Relaxed structures from a DFT study of CH3 adsorbed on TiN(111), with a full layer of NH in the places of the next N

They can include metastable forms and reference structures, such as a clean host or a free molecule. Learned potentials proposed many of the starting structures, and made any amorphous part.

A slab (CH15N48O12Ti48), relaxed in r2SCAN+rVV10 with the first 48 atoms held:
124
Lattice="10.3475 0 0 -5.1737 8.9612 0 0 0 27" pbc="T T F"
O 1.725 0 5
O 6.898 0 5
O -0.862 1.494 5
O 4.311 1.494 5
O 1.725 2.987 5
O 6.898 2.987 5
O -0.862 4.481 5
O 4.311 4.481 5
O -3.449 5.974 5
O 1.725 5.974 5
O -0.862 7.468 5
O 4.311 7.468 5
Ti 3.449 0 5.95
Ti 8.623 0 5.95
Ti 0.862 1.494 5.95
Ti 6.036 1.494 5.95
Ti -1.725 2.987 5.95
Ti 3.449 2.987 5.95
Ti 0.862 4.481 5.95
Ti 6.036 4.481 5.95
Ti -1.725 5.974 5.95
Ti 3.449 5.974 5.95
Ti -4.311 7.468 5.95
Ti 0.862 7.468 5.95
N 0 0 7.17
N 5.174 0 7.17
N 2.587 1.494 7.17
N 7.761 1.494 7.17
N 0 2.987 7.17
N 5.174 2.987 7.17
N -2.587 4.481 7.17
N 2.587 4.481 7.17
N 0 5.974 7.17
N 5.174 5.974 7.17
N -2.587 7.468 7.17
N 2.587 7.468 7.17
Ti 1.725 0 8.389
Ti 6.898 0 8.389
Ti -0.862 1.494 8.389
Ti 4.311 1.494 8.389
Ti 1.725 2.987 8.389
Ti 6.898 2.987 8.389
Ti -0.862 4.481 8.389
Ti 4.311 4.481 8.389
Ti -3.449 5.974 8.389
Ti 1.725 5.974 8.389
Ti -0.862 7.468 8.389
Ti 4.311 7.468 8.389
N 3.449 0.003 9.609
N 0.865 1.495 9.609
N 6.037 1.493 9.61
N -1.724 2.986 9.609
N 3.453 2.995 9.611
N 0.861 4.482 9.61
N 6.037 4.481 9.612
N -1.732 5.976 9.61
N 3.449 5.975 9.612
N -4.311 7.469 9.611
N 0.861 7.468 9.609
N 3.454 8.955 9.61
Ti 0.008 0.008 10.831
Ti 5.175 0.001 10.84
Ti 2.595 1.509 10.819
Ti 7.77 1.48 10.819
Ti 0 2.989 10.84
Ti 5.182 2.985 10.832
Ti -2.583 4.474 10.83
Ti 2.58 4.487 10.832
Ti -0.016 5.976 10.82
Ti 5.175 5.977 10.832
Ti -2.584 7.479 10.831
Ti 2.579 7.467 10.83
N 6.901 0.005 12.048
N 4.309 1.494 12.048
N 9.482 1.496 12.049
N 1.726 2.985 12.048
N 6.892 3 12.047
N -0.86 4.485 12.048
N 4.311 4.48 12.048
N -3.449 5.975 12.047
N 1.738 5.976 12.047
N -0.859 7.466 12.049
N 4.312 7.469 12.047
N -3.456 8.95 12.05
Ti 3.451 0.003 13.28
Ti 8.62 0.014 13.272
Ti 0.863 1.497 13.28
Ti 6.037 1.5 13.277
Ti -1.723 2.995 13.279
Ti 3.447 2.984 13.275
Ti 0.867 4.485 13.277
Ti -1.711 5.979 13.272
Ti 0.868 7.473 13.279
Ti 6.013 4.531 13.362
Ti 3.504 5.98 13.363
Ti 6.013 7.428 13.365
N 5.174 0.003 14.347
N 7.76 1.497 14.35
N 0.002 2.989 14.347
N 0.003 5.976 14.35
N 5.174 5.975 14.291
N -0.001 0.013 14.354
N 2.587 1.494 14.351
N 5.173 2.978 14.351
N -2.575 4.478 14.354
N 2.579 4.476 14.352
N -2.575 7.473 14.354
N 2.579 7.477 14.354
H 2.58 1.48 15.365
H 7.747 1.498 15.364
H -0.004 2.982 15.361
H 5.152 2.981 15.365
H -2.59 4.497 15.369
H 2.594 4.461 15.366
H 0.01 5.966 15.364
H -2.583 7.438 15.368
H 2.6 7.477 15.369
H -0.003 8.956 15.361
H 5.146 8.95 15.368
H 4.697 5.039 16.534
H 3.829 3.713 17.36
C 4.557 4.516 17.481
H 5.505 4.089 17.806
H 4.199 5.209 18.241

A slab (H12N48O12Ti48), relaxed in r2SCAN+rVV10 with the first 48 atoms held:
120
Lattice="10.3475 0 0 -5.1737 8.9612 0 0 0 27" pbc="T T F"
O 1.725 0 5
O 6.898 0 5
O -0.862 1.494 5
O 4.311 1.494 5
O 1.725 2.987 5
O 6.898 2.987 5
O -0.862 4.481 5
O 4.311 4.481 5
O -3.449 5.974 5
O 1.725 5.974 5
O -0.862 7.468 5
O 4.311 7.468 5
Ti 3.449 0 5.95
Ti 8.623 0 5.95
Ti 0.862 1.494 5.95
Ti 6.036 1.494 5.95
Ti -1.725 2.987 5.95
Ti 3.449 2.987 5.95
Ti 0.862 4.481 5.95
Ti 6.036 4.481 5.95
Ti -1.725 5.974 5.95
Ti 3.449 5.974 5.95
Ti -4.311 7.468 5.95
Ti 0.862 7.468 5.95
N 0 0 7.17
N 5.174 0 7.17
N 2.587 1.494 7.17
N 7.761 1.494 7.17
N 0 2.987 7.17
N 5.174 2.987 7.17
N -2.587 4.481 7.17
N 2.587 4.481 7.17
N 0 5.974 7.17
N 5.174 5.974 7.17
N -2.587 7.468 7.17
N 2.587 7.468 7.17
Ti 1.725 0 8.389
Ti 6.898 0 8.389
Ti -0.862 1.494 8.389
Ti 4.311 1.494 8.389
Ti 1.725 2.987 8.389
Ti 6.898 2.987 8.389
Ti -0.862 4.481 8.389
Ti 4.311 4.481 8.389
Ti -3.449 5.974 8.389
Ti 1.725 5.974 8.389
Ti -0.862 7.468 8.389
Ti 4.311 7.468 8.389
N 3.442 0 9.612
N 8.625 0.001 9.613
N 0.864 1.494 9.611
N 6.042 1.493 9.614
N -1.719 2.981 9.609
N 3.449 2.989 9.611
N 0.862 4.488 9.606
N 6.037 4.478 9.611
N -1.726 5.974 9.61
N 3.451 5.981 9.614
N 0.862 7.471 9.612
N 6.034 7.461 9.613
Ti 5.158 0.008 10.829
Ti 2.596 1.5 10.831
Ti 7.771 1.494 10.846
Ti 0.013 3.003 10.83
Ti 5.176 2.98 10.844
Ti 2.582 4.487 10.826
Ti 7.768 4.464 10.815
Ti -0.005 5.985 10.844
Ti 5.175 5.959 10.842
Ti -2.589 7.463 10.839
Ti 2.58 7.476 10.831
Ti -5.164 8.954 10.834
N -0.868 4.483 12.048
N 4.302 4.476 12.05
N 1.727 5.975 12.05
N 6.89 5.984 12.048
N -0.856 7.467 12.046
N 1.733 0.001 12.053
N 6.914 0.003 12.055
N -0.857 1.496 12.053
N 4.308 1.491 12.06
N 1.719 2.979 12.051
N 6.896 2.993 12.053
N 4.312 7.471 12.054
Ti 3.453 3.046 13.224
Ti 0.782 1.491 13.266
Ti 6.031 1.501 13.288
Ti -1.736 3.01 13.281
Ti 0.861 4.493 13.283
Ti 6.037 4.489 13.276
Ti -1.729 5.978 13.272
Ti 3.447 5.983 13.279
Ti 0.869 7.473 13.278
Ti -1.695 8.923 13.25
Ti 8.677 0.01 13.376
Ti -4.338 7.537 13.374
N 0.017 0.025 14.291
N -0.002 3.003 14.349
N 0 5.977 14.349
N 7.747 1.508 14.361
N 5.146 2.983 14.358
N 2.584 4.483 14.352
N 7.752 4.484 14.359
N 5.171 5.968 14.355
N -2.575 7.455 14.357
N 2.583 7.467 14.363
N 0.007 8.956 14.353
N 2.63 1.403 14.568
H 1.91 1.012 15.179
H 3.296 1.835 15.206
H 7.769 1.508 15.375
H -0.015 2.962 15.363
H 5.228 3.066 15.367
H -2.593 4.503 15.373
H 2.585 4.474 15.367
H -0.013 5.967 15.363
H 5.154 5.98 15.369
H 2.588 7.442 15.377
H -2.553 7.471 15.371
H -0.005 8.937 15.367

A slab (CH15N48O12Ti48), relaxed in rev-vdW-DF2 with the first 48 atoms held:
124
Lattice="10.362 0 0 -5.181 8.9737 0 0 0 27.0378" pbc="T T F"
O 1.727 0 5.007
O 6.908 0 5.007
O -0.863 1.496 5.007
O 4.317 1.496 5.007
O 1.727 2.991 5.007
O 6.908 2.991 5.007
O -0.863 4.487 5.007
O 4.317 4.487 5.007
O -3.454 5.982 5.007
O 1.727 5.982 5.007
O -0.863 7.479 5.007
O 4.317 7.479 5.007
Ti 3.454 0 5.958
Ti 8.635 0 5.958
Ti 0.863 1.496 5.958
Ti 6.045 1.496 5.958
Ti -1.727 2.991 5.958
Ti 3.454 2.991 5.958
Ti 0.863 4.487 5.958
Ti 6.045 4.487 5.958
Ti -1.727 5.982 5.958
Ti 3.454 5.982 5.958
Ti -4.317 7.479 5.958
Ti 0.863 7.479 5.958
N 0 0 7.18
N 5.181 0 7.18
N 2.591 1.496 7.18
N 7.772 1.496 7.18
N 0 2.991 7.18
N 5.181 2.991 7.18
N -2.591 4.487 7.18
N 2.591 4.487 7.18
N 0 5.982 7.18
N 5.181 5.982 7.18
N -2.591 7.479 7.18
N 2.591 7.479 7.18
Ti 1.727 0 8.401
Ti 6.908 0 8.401
Ti -0.863 1.496 8.401
Ti 4.317 1.496 8.401
Ti 1.727 2.991 8.401
Ti 6.908 2.991 8.401
Ti -0.863 4.487 8.401
Ti 4.317 4.487 8.401
Ti -3.454 5.982 8.401
Ti 1.727 5.982 8.401
Ti -0.863 7.479 8.401
Ti 4.317 7.479 8.401
N 3.453 0.001 9.626
N 0.863 1.497 9.627
N 6.051 1.496 9.623
N -1.725 2.993 9.625
N 3.453 2.991 9.627
N 0.86 4.492 9.628
N 6.046 4.486 9.625
N -1.728 5.985 9.625
N 3.453 5.982 9.625
N 0.864 7.48 9.624
N 6.041 7.474 9.625
N 3.456 8.973 9.624
Ti -2.59 4.489 10.849
Ti 2.59 7.476 10.847
Ti 5.185 0.013 10.85
Ti 2.59 1.498 10.859
Ti 7.784 1.497 10.855
Ti 0.004 2.998 10.861
Ti 5.185 2.983 10.852
Ti 2.582 4.486 10.855
Ti -0.007 5.999 10.861
Ti 5.176 5.969 10.86
Ti -2.6 7.484 10.854
Ti -5.175 8.97 10.861
N 1.73 0.007 12.078
N 4.32 1.496 12.07
N 9.493 1.496 12.066
N 1.73 2.984 12.082
N 6.909 2.994 12.069
N -0.863 4.489 12.072
N 4.318 4.481 12.069
N -3.452 5.985 12.071
N 1.729 5.98 12.072
N -0.865 7.49 12.07
N 4.318 7.475 12.068
N 1.727 8.972 12.066
Ti -1.684 8.934 13.246
Ti 8.635 0 13.287
Ti 0.809 1.484 13.278
Ti 6.046 1.497 13.298
Ti -1.729 2.993 13.302
Ti 3.502 3.032 13.252
Ti 0.872 4.483 13.306
Ti 6.057 4.496 13.303
Ti -1.723 5.975 13.296
Ti 3.46 5.996 13.3
Ti -4.312 7.489 13.299
Ti 0.874 7.475 13.301
N 5.18 0 14.384
N 7.774 1.49 14.382
N -0.009 2.985 14.384
N 5.185 2.993 14.384
N -2.589 4.494 14.393
N 2.598 4.467 14.394
N 0.003 5.981 14.386
N 5.185 5.992 14.386
N -2.59 7.506 14.39
N 2.596 7.478 14.387
N 5.166 8.969 14.423
N 2.492 1.517 14.582
H 2.636 0.725 15.223
H 2.458 2.339 15.199
H 7.745 1.471 15.405
H -0.012 2.983 15.408
H 5.181 2.989 15.408
H 7.778 4.464 15.416
H 2.644 4.593 15.41
H -0.003 5.973 15.409
H 5.2 5.971 15.409
H -2.553 7.359 15.404
H 2.57 7.498 15.411
H 0.004 8.951 15.408
C 5.133 8.953 15.862
H 4.574 8.078 16.249
H 9.828 0.888 16.273
H -4.212 8.902 16.306

A slab (CH15N48O12Ti48), relaxed in vdW-DF2 with the first 48 atoms held:
124
Lattice="10.6041 0 0 -5.3021 9.1834 0 0 0 27.6696" pbc="T T F"
O 1.768 0 5.124
O 7.069 0 5.124
O -0.883 1.531 5.124
O 4.418 1.531 5.124
O 1.768 3.061 5.124
O 7.069 3.061 5.124
O -0.883 4.592 5.124
O 4.418 4.592 5.124
O -3.535 6.122 5.124
O 1.768 6.122 5.124
O -0.883 7.653 5.124
O 4.418 7.653 5.124
Ti 3.534 0 6.098
Ti 8.837 0 6.098
Ti 0.883 1.531 6.098
Ti 6.186 1.531 6.098
Ti -1.768 3.061 6.098
Ti 3.534 3.061 6.098
Ti 0.883 4.592 6.098
Ti 6.186 4.592 6.098
Ti -1.768 6.122 6.098
Ti 3.534 6.122 6.098
Ti -4.418 7.653 6.098
Ti 0.883 7.653 6.098
N 0 0 7.348
N 5.302 0 7.348
N 2.651 1.531 7.348
N 7.953 1.531 7.348
N 0 3.061 7.348
N 5.302 3.061 7.348
N -2.651 4.592 7.348
N 2.651 4.592 7.348
N 0 6.122 7.348
N 5.302 6.122 7.348
N -2.651 7.653 7.348
N 2.651 7.653 7.348
Ti 1.768 0 8.597
Ti 7.069 0 8.597
Ti -0.883 1.531 8.597
Ti 4.418 1.531 8.597
Ti 1.768 3.061 8.597
Ti 7.069 3.061 8.597
Ti -0.883 4.592 8.597
Ti 4.418 4.592 8.597
Ti -3.535 6.122 8.597
Ti 1.768 6.122 8.597
Ti -0.883 7.653 8.597
Ti 4.418 7.653 8.597
N 3.534 0.002 9.85
N 0.885 1.532 9.85
N 6.194 1.532 9.849
N -1.765 3.062 9.849
N 6.187 4.59 9.849
N -1.77 6.123 9.847
N 3.532 6.123 9.848
N 6.182 7.648 9.844
N 0.884 7.656 9.848
N 3.537 9.182 9.847
N 3.535 3.062 9.852
N 0.88 4.599 9.851
Ti 5.307 0.017 11.101
Ti 2.653 1.536 11.108
Ti 7.974 1.529 11.116
Ti 0.009 3.07 11.108
Ti 5.305 3.053 11.112
Ti -2.647 4.592 11.099
Ti 2.644 4.594 11.111
Ti -0.013 6.142 11.116
Ti 5.295 6.11 11.11
Ti -2.667 7.656 11.101
Ti 2.65 7.654 11.099
Ti -5.291 9.176 11.105
N 7.066 -0.001 12.349
N 7.071 3.06 12.349
N 4.42 4.596 12.346
N -3.533 6.121 12.346
N 1.766 6.123 12.349
N -0.893 7.662 12.347
N 4.417 7.653 12.347
N 1.767 0.001 12.352
N -0.873 1.526 12.35
N 4.411 1.532 12.36
N 1.773 3.054 12.36
N -0.884 4.59 12.351
Ti -1.746 9.107 13.539
Ti 0.818 1.5 13.559
Ti 6.18 1.528 13.624
Ti 3.568 3.116 13.591
Ti 8.832 3.063 13.616
Ti 0.887 4.588 13.62
Ti 6.194 4.597 13.61
Ti -1.769 6.106 13.623
Ti 3.537 6.135 13.619
Ti -4.42 7.658 13.612
Ti 0.896 7.651 13.611
Ti 3.534 9.18 13.611
N 5.28 0.004 14.701
N 7.954 1.525 14.697
N 0.012 3.044 14.7
N 5.316 3.07 14.696
N -2.647 4.588 14.707
N 2.653 4.608 14.697
N -0.001 6.12 14.697
N 5.303 6.128 14.696
N -2.656 7.654 14.694
N 2.649 7.658 14.704
N 5.298 9.179 14.739
N 2.683 1.651 14.935
H 3.323 1.15 15.555
H 2.024 2.088 15.579
H 7.933 1.518 15.717
H -0.073 3.068 15.716
H 5.296 3.069 15.715
H 2.668 4.604 15.717
H 7.938 4.579 15.726
H 0.001 6.122 15.716
H 5.317 6.107 15.715
H -2.639 7.632 15.714
H 2.634 7.654 15.723
H 0.027 9.107 15.717
C 5.291 9.173 16.202
H 10.087 0.879 16.608
H 4.768 8.291 16.6
H -4.293 9.16 16.613

A slab (CH15N48O12Ti48), relaxed in RPBE with the first 48 atoms held:
124
Lattice="10.4686 0 0 -5.2343 9.066 0 0 0 27.3159" pbc="T T F"
O 1.745 0 5.059
O 6.979 0 5.059
O -0.872 1.512 5.059
O 4.361 1.512 5.059
O 1.745 3.022 5.059
O 6.979 3.022 5.059
O -0.872 4.533 5.059
O 4.361 4.533 5.059
O -3.489 6.044 5.059
O 1.745 6.044 5.059
O -0.872 7.555 5.059
O 4.361 7.555 5.059
Ti 3.489 0 6.02
Ti 8.724 0 6.02
Ti 0.872 1.512 6.02
Ti 6.107 1.512 6.02
Ti -1.745 3.022 6.02
Ti 3.489 3.022 6.02
Ti 0.872 4.533 6.02
Ti 6.107 4.533 6.02
Ti -1.745 6.044 6.02
Ti 3.489 6.044 6.02
Ti -4.361 7.555 6.02
Ti 0.872 7.555 6.02
N 0 0 7.254
N 5.234 0 7.254
N 2.617 1.512 7.254
N 7.852 1.512 7.254
N 0 3.022 7.254
N 5.234 3.022 7.254
N -2.617 4.533 7.254
N 2.617 4.533 7.254
N 0 6.044 7.254
N 5.234 6.044 7.254
N -2.617 7.555 7.254
N 2.617 7.555 7.254
Ti 1.745 0 8.487
Ti 6.979 0 8.487
Ti -0.872 1.512 8.487
Ti 4.361 1.512 8.487
Ti 1.745 3.022 8.487
Ti 6.979 3.022 8.487
Ti -0.872 4.533 8.487
Ti 4.361 4.533 8.487
Ti -3.489 6.044 8.487
Ti 1.745 6.044 8.487
Ti -0.872 7.555 8.487
Ti 4.361 7.555 8.487
N 3.488 0.002 9.725
N 8.727 -0.001 9.724
N 0.872 1.512 9.728
N 6.114 1.512 9.721
N -1.742 3.024 9.724
N 3.488 3.022 9.726
N 0.868 4.539 9.727
N 6.108 4.533 9.723
N -1.747 6.047 9.723
N 3.488 6.044 9.724
N 0.874 7.558 9.722
N 6.102 7.551 9.725
Ti 5.24 0.015 10.959
Ti 2.614 1.514 10.973
Ti 7.867 1.512 10.97
Ti 0.005 3.028 10.976
Ti 5.238 3.013 10.964
Ti -2.616 4.536 10.959
Ti 2.608 4.534 10.965
Ti 5.229 6.03 10.975
Ti -0.008 6.064 10.973
Ti -2.631 7.561 10.966
Ti 2.617 7.554 10.96
Ti -5.226 9.063 10.979
N 1.747 0.008 12.208
N 4.364 1.512 12.194
N 9.594 1.511 12.195
N 1.748 3.013 12.207
N 6.98 3.025 12.19
N -0.872 4.536 12.194
N 4.363 4.527 12.191
N -3.488 6.048 12.195
N 1.747 6.042 12.193
N -0.874 7.568 12.19
N 4.364 7.554 12.195
N 1.747 9.065 12.19
Ti 8.726 0 13.433
Ti 0.813 1.497 13.429
Ti 6.108 1.512 13.435
Ti -1.747 3.025 13.436
Ti 3.542 3.069 13.386
Ti 0.882 4.531 13.441
Ti 6.12 4.543 13.439
Ti -1.741 6.033 13.432
Ti 3.496 6.058 13.435
Ti -4.355 7.568 13.445
Ti 0.887 7.552 13.437
Ti -1.694 9.013 13.369
N 5.232 -0.001 14.521
N 7.849 1.51 14.52
N -0.012 3.024 14.523
N 5.24 3.025 14.521
N -2.615 4.54 14.531
N 2.624 4.519 14.531
N 0.004 6.043 14.523
N 5.239 6.049 14.524
N -2.61 7.581 14.527
N 2.619 7.552 14.527
N 5.217 9.06 14.588
N 2.514 1.556 14.746
H 2.715 0.774 15.377
H 2.441 2.364 15.37
H 7.82 1.5 15.54
H -0.025 3.029 15.544
H 5.23 3.018 15.542
H 2.667 4.628 15.546
H -0.003 6.038 15.544
H 5.246 6.023 15.544
H -2.566 7.457 15.54
H 2.594 7.561 15.547
H 0.001 9.04 15.542
H 7.854 4.515 15.552
C 5.187 9.042 16.04
H 4.637 8.165 16.43
H 9.93 0.876 16.455
H -4.268 9 16.483

A slab (CH15N48O12Ti48), relaxed in rev-vdW-DF2 with the first 48 atoms held:
124
Lattice="10.362 0 0 -5.181 8.9737 0 0 0 27.0378" pbc="T T F"
O 1.727 0 5.007
O 6.908 0 5.007
O -0.863 1.496 5.007
O 4.317 1.496 5.007
O 1.727 2.991 5.007
O 6.908 2.991 5.007
O -0.863 4.487 5.007
O 4.317 4.487 5.007
O -3.454 5.982 5.007
O 1.727 5.982 5.007
O -0.863 7.479 5.007
O 4.317 7.479 5.007
Ti 3.454 0 5.958
Ti 8.635 0 5.958
Ti 0.863 1.496 5.958
Ti 6.045 1.496 5.958
Ti -1.727 2.991 5.958
Ti 3.454 2.991 5.958
Ti 0.863 4.487 5.958
Ti 6.045 4.487 5.958
Ti -1.727 5.982 5.958
Ti 3.454 5.982 5.958
Ti -4.317 7.479 5.958
Ti 0.863 7.479 5.958
N 0 0 7.18
N 5.181 0 7.18
N 2.591 1.496 7.18
N 7.772 1.496 7.18
N 0 2.991 7.18
N 5.181 2.991 7.18
N -2.591 4.487 7.18
N 2.591 4.487 7.18
N 0 5.982 7.18
N 5.181 5.982 7.18
N -2.591 7.479 7.18
N 2.591 7.479 7.18
Ti 1.727 0 8.401
Ti 6.908 0 8.401
Ti -0.863 1.496 8.401
Ti 4.317 1.496 8.401
Ti 1.727 2.991 8.401
Ti 6.908 2.991 8.401
Ti -0.863 4.487 8.401
Ti 4.317 4.487 8.401
Ti -3.454 5.982 8.401
Ti 1.727 5.982 8.401
Ti -0.863 7.479 8.401
Ti 4.317 7.479 8.401
N 3.454 0.003 9.622
N 0.866 1.497 9.622
N 6.046 1.496 9.623
N -1.726 2.99 9.622
N 3.458 2.999 9.623
N 0.863 4.488 9.623
N 6.045 4.488 9.625
N -1.734 5.984 9.623
N 3.454 5.984 9.625
N -4.317 7.479 9.624
N 0.862 7.478 9.622
N 3.459 8.969 9.623
Ti 0.008 0.008 10.847
Ti 2.599 1.51 10.835
Ti 7.78 1.484 10.835
Ti 5.189 2.989 10.848
Ti -2.587 4.481 10.846
Ti 2.584 4.493 10.848
Ti -0.015 5.985 10.835
Ti 5.183 5.986 10.848
Ti -2.587 7.489 10.847
Ti 2.584 7.479 10.846
Ti 5.182 0.002 10.855
Ti 0.001 2.993 10.855
N 6.91 0.005 12.064
N 4.315 1.496 12.064
N 9.495 1.498 12.065
N 1.728 2.989 12.064
N 6.902 3.005 12.064
N -0.861 4.491 12.064
N 4.317 4.487 12.063
N -3.453 5.984 12.063
N 1.742 5.984 12.064
N -0.86 7.477 12.065
N 4.318 7.48 12.063
N -3.461 8.962 12.067
Ti 3.456 0.002 13.295
Ti 8.632 0.012 13.288
Ti 0.864 1.498 13.295
Ti 6.045 1.501 13.292
Ti -1.726 2.998 13.294
Ti 3.452 2.988 13.291
Ti 0.867 4.49 13.293
Ti -1.715 5.986 13.288
Ti 0.868 7.483 13.294
Ti 6.022 4.535 13.375
Ti 3.507 5.988 13.375
Ti 6.021 7.439 13.378
N 5.181 5.984 14.314
N -0.002 0.014 14.38
N 5.181 0.003 14.373
N 2.591 1.496 14.376
N 7.771 1.499 14.376
N 0.002 2.993 14.373
N 5.18 2.981 14.377
N -2.578 4.484 14.38
N 2.582 4.481 14.378
N 0.003 5.984 14.376
N -2.577 7.483 14.38
N 2.581 7.488 14.38
H 2.584 1.483 15.4
H 7.759 1.501 15.399
H -0.004 2.988 15.397
H 5.161 2.985 15.4
H -2.591 4.504 15.404
H 2.598 4.468 15.401
H 0.01 5.976 15.399
H -2.584 7.451 15.403
H 2.603 7.489 15.404
H -0.002 8.97 15.397
H 5.154 8.966 15.403
H 4.751 5.16 16.602
H 3.846 3.882 17.492
C 4.611 4.667 17.574
H 5.557 4.211 17.895
H 4.293 5.4 18.326

A slab (CH15N48O12Ti48), relaxed in vdW-DF2 with the first 48 atoms held:
124
Lattice="10.6041 0 0 -5.3021 9.1834 0 0 0 27.6696" pbc="T T F"
O 1.768 0 5.124
O 7.069 0 5.124
O -0.883 1.531 5.124
O 4.418 1.531 5.124
O 1.768 3.061 5.124
O 7.069 3.061 5.124
O -0.883 4.592 5.124
O 4.418 4.592 5.124
O -3.535 6.122 5.124
O 1.768 6.122 5.124
O -0.883 7.653 5.124
O 4.418 7.653 5.124
Ti 3.534 0 6.098
Ti 8.837 0 6.098
Ti 0.883 1.531 6.098
Ti 6.186 1.531 6.098
Ti -1.768 3.061 6.098
Ti 3.534 3.061 6.098
Ti 0.883 4.592 6.098
Ti 6.186 4.592 6.098
Ti -1.768 6.122 6.098
Ti 3.534 6.122 6.098
Ti -4.418 7.653 6.098
Ti 0.883 7.653 6.098
N 0 0 7.348
N 5.302 0 7.348
N 2.651 1.531 7.348
N 7.953 1.531 7.348
N 0 3.061 7.348
N 5.302 3.061 7.348
N -2.651 4.592 7.348
N 2.651 4.592 7.348
N 0 6.122 7.348
N 5.302 6.122 7.348
N -2.651 7.653 7.348
N 2.651 7.653 7.348
Ti 1.768 0 8.597
Ti 7.069 0 8.597
Ti -0.883 1.531 8.597
Ti 4.418 1.531 8.597
Ti 1.768 3.061 8.597
Ti 7.069 3.061 8.597
Ti -0.883 4.592 8.597
Ti 4.418 4.592 8.597
Ti -3.535 6.122 8.597
Ti 1.768 6.122 8.597
Ti -0.883 7.653 8.597
Ti 4.418 7.653 8.597
N 3.534 0.003 9.846
N 0.887 1.532 9.846
N 6.188 1.531 9.847
N -1.767 3.06 9.846
N 3.54 3.07 9.847
N 0.882 4.594 9.847
N 6.186 4.593 9.849
N -1.776 6.124 9.848
N 3.536 6.123 9.849
N -4.418 7.653 9.849
N 0.882 7.653 9.846
N 3.54 9.176 9.848
Ti 0.012 0.009 11.101
Ti 5.303 0.002 11.108
Ti 7.965 1.514 11.083
Ti 2.663 1.551 11.083
Ti 0.001 3.063 11.109
Ti 5.314 3.059 11.101
Ti 2.643 4.601 11.101
Ti 7.955 4.582 11.099
Ti -0.02 6.124 11.084
Ti 5.304 6.126 11.108
Ti 2.642 7.65 11.099
Ti -2.65 7.668 11.101
N 7.072 0.005 12.341
N 4.415 1.531 12.342
N 9.717 1.533 12.342
N 1.769 3.059 12.342
N 7.064 3.072 12.341
N -0.881 4.596 12.342
N 4.418 4.591 12.343
N -3.533 6.123 12.343
N 1.78 6.124 12.341
N -0.88 7.651 12.342
N 4.418 7.655 12.343
N -3.541 9.173 12.344
Ti 3.536 0.004 13.608
Ti 8.834 0.012 13.596
Ti 0.887 1.534 13.608
Ti 6.188 1.536 13.606
Ti -1.767 3.066 13.608
Ti 3.533 3.059 13.599
Ti 0.887 4.596 13.606
Ti -1.756 6.126 13.597
Ti 0.887 7.656 13.607
Ti 6.161 4.645 13.706
Ti 3.593 6.128 13.706
Ti 6.161 7.61 13.712
N 5.303 6.124 14.627
N 0 0.012 14.694
N 5.303 0.002 14.685
N 2.652 1.533 14.689
N 7.953 1.532 14.688
N 0.002 3.063 14.685
N 5.303 3.053 14.69
N -2.641 4.588 14.694
N 2.644 4.588 14.691
N 0.001 6.123 14.688
N -2.64 7.659 14.694
N 2.643 7.66 14.693
H 10.576 0.012 15.713
H 2.65 1.525 15.708
H 7.946 1.533 15.707
H 5.282 3.043 15.709
H -0.002 3.06 15.705
H -2.632 4.604 15.713
H 2.649 4.568 15.71
H 0.005 6.119 15.707
H -2.626 7.635 15.713
H 2.651 7.677 15.713
H 0 9.182 15.704
H 4.917 5.327 17.082
H 3.863 4.094 17.825
C 4.762 4.699 17.959
H 5.62 4.038 18.09
H 4.648 5.318 18.849
